Relaxed structures: Pm-3m LaZn(111) on P4/mmm CoPt(101)

1 cell of LaZn(111) on 2 of CoPt(101), with [1-10] along [1-1-1]; the film is strained by +1.1% and −0.1% in the plane and −0.3% along its normal. The learned potential PET-MAD placed the film on the substrate, for up to three pairs of terminations. DFT then relaxed up to 6 Å on each side of the interface, with the rest of the substrate held and the rest of the film rigid, and the same atoms of each slab alone.

The interface (12 Co, 6 La, 12 Pt and 6 Zn atoms), relaxed in r2SCAN+rVV10:
36
Lattice="2.6719 4.573 0 -2.6719 4.573 0 0 0 38.4" pbc="T T F"
Co 0 1.34 7.161
Pt -1.336 3.627 7.161
Pt 1.336 3.627 7.161
Co 0 5.913 7.161
Co 0 2.901 9.329
Pt -1.336 5.188 9.329
Pt 1.336 5.188 9.329
Co 0 7.474 9.329
Co 0 4.463 11.498
Pt -1.336 6.749 11.498
Pt 1.336 6.749 11.498
Co 0 9.036 11.498
Co -0.009 1.419 13.61
Co -0.001 5.986 13.631
Pt -1.348 3.711 13.677
Pt 1.328 3.709 13.678
Co 0.015 3.01 15.844
Pt 1.346 5.342 15.792
Pt -1.336 5.352 15.781
Co 0.02 7.607 15.934
Co -0.013 4.521 17.753
Co 0.015 0.037 17.94
Pt -1.302 2.275 18.143
Pt 1.336 2.291 18.141
Zn 0.029 7.847 20.036
La 0.032 4.71 20.385
Zn 0.033 1.574 21.651
La 0.024 7.732 23.021
Zn 0.026 4.694 23.879
La 0.024 1.633 25.012
Zn 0.024 7.73 26.087
La 0.025 4.674 27.136
Zn 0.029 1.621 28.215
La 0.036 7.714 29.248
Zn 0.033 4.662 30.368
La 0.039 1.611 31.231

The strained slab of Pm-3m LaZn(111) alone (6 La and 6 Zn atoms), relaxed in r2SCAN+rVV10:
12
Lattice="2.6719 4.573 0 -2.6719 4.573 0 0 0 25.6" pbc="T T F"
Zn 0.034 7.791 7.171
La 0.034 4.708 7.818
Zn 0.035 1.659 8.813
La 0.034 7.77 10.108
Zn 0.033 4.719 10.988
La 0.033 1.666 12.152
Zn 0.033 7.763 13.227
La 0.034 4.707 14.276
Zn 0.038 1.653 15.356
La 0.045 7.747 16.388
Zn 0.042 4.694 17.508
La 0.048 1.643 18.371

The interface (12 Co, 6 La, 12 Pt and 6 Zn atoms), relaxed in r2SCAN+rVV10:
36
Lattice="2.6719 4.573 0 -2.6719 4.573 0 0 0 38.4" pbc="T T F"
Co 0 1.34 7.389
Pt -1.336 3.627 7.389
Pt 1.336 3.627 7.389
Co 0 5.913 7.389
Co 0 2.901 9.557
Pt -1.336 5.188 9.557
Pt 1.336 5.188 9.557
Co 0 7.474 9.557
Co 0 4.463 11.726
Pt -1.336 6.749 11.726
Pt 1.336 6.749 11.726
Co 0 9.036 11.726
Co 0.001 6.001 13.829
Co 0 1.43 13.854
Pt -1.332 3.717 13.906
Pt 1.331 3.715 13.908
Pt -1.321 5.394 15.996
Pt 1.322 5.393 15.996
Co 0.002 7.577 16.026
Co 0 3.068 16.166
Co 0.002 9.048 17.846
Co 0.001 4.577 18.249
Pt -1.327 6.844 18.428
Pt 1.329 6.844 18.429
La 0.002 0.059 20.145
Zn 0.001 3.152 20.496
La 0 6.213 21.603
Zn -0.001 0.139 23.12
La -0.001 3.196 23.877
Zn -0.002 6.256 25.041
La -0.002 0.159 26.116
Zn 0 3.212 27.232
La 0.002 6.265 28.139
Zn 0.003 0.162 29.441
La 0.004 3.224 30.469
Zn 0.003 6.296 31.037

The strained slab of Pm-3m LaZn(111) alone (6 La and 6 Zn atoms), relaxed in r2SCAN+rVV10:
12
Lattice="2.6719 4.573 0 -2.6719 4.573 0 0 0 25.6" pbc="T T F"
La -0.013 0.183 7.173
Zn -0.013 3.233 8.057
La -0.007 6.247 9.221
Zn -0.006 0.146 10.252
La -0.005 3.212 11.291
Zn -0.004 6.274 12.367
La -0.004 0.177 13.442
Zn -0.002 3.231 14.558
La -0.001 6.283 15.466
Zn 0.001 0.18 16.768
La 0.001 3.243 17.796
Zn 0.001 6.314 18.363
